Relaxed surfaces of HfCuGa (P63mc)

Miller indices refer to the conventional cell with roughly a = 4.1 Å, c = 6.4 Å. A slab's termination, or an adsorbate's site, needn't be the most stable one. Unless it was free, the lattice is the bulk crystal's, which may come from another functional.

A (0001) slab (4 Cu, 4 Ga and 4 Hf atoms), relaxed in r2SCAN with the first 6 atoms held:
12
Lattice="4.157 0 0 -2.0785 3.6001 0 0 0 26.4417" pbc="T T F"
Hf 0 0 10.727
Cu 2.079 1.2 11.959
Ga 0 2.4 12.488
Hf 0 0 13.954
Cu 0 2.4 15.186
Ga 2.079 1.2 15.715
Hf 0 0 7.643
Cu 0 2.4 8.596
Ga 2.079 1.2 9.225
Hf 0 0 17.232
Cu 2.079 1.2 18.371
Ga 0 2.4 18.75

A (10-13) slab (12 Cu, 12 Ga and 12 Hf atoms), relaxed in r2SCAN with the first 14 atoms held:
36
Lattice="4.157 0 0 2.0785 12.5816 0 0 0 26.0529" pbc="T T F"
Ga 2.079 5.244 11.166
Hf 2.079 8.056 11.193
Ga 2.079 11.02 11.474
Cu 4.157 9.718 11.635
Cu 2.079 2.912 11.943
Hf 2.079 0.22 12.117
Ga 4.157 2.153 13.013
Hf 4.157 4.966 13.04
Ga 4.157 7.929 13.321
Cu 2.079 6.628 13.482
Cu 2.079 12.403 13.79
Hf 2.079 9.711 13.963
Hf 2.079 1.875 14.887
Ga 4.157 11.645 14.86
Hf 4.157 1.952 7.729
Ga 4.157 4.79 7.794
Cu 2.079 3.56 8.132
Hf 2.079 6.428 8.506
Cu 2.079 9.512 8.826
Ga 4.157 8.362 9.206
Hf 4.157 11.169 9.405
Ga 2.079 1.521 9.554
Cu 4.157 0.21 9.709
Cu 4.157 6.117 10.22
Hf 4.157 3.353 10.312
Ga 2.079 4.82 15.143
Cu 4.157 3.551 15.41
Hf 4.157 6.686 15.827
Cu 4.157 9.403 15.816
Ga 2.079 8.412 16.644
Hf 2.079 11.317 16.628
Cu 2.079 0.404 17.06
Ga 4.157 1.611 17.066
Cu 2.079 6.061 17.42
Hf 2.079 3.381 17.563
Ga 4.157 5.064 18.207
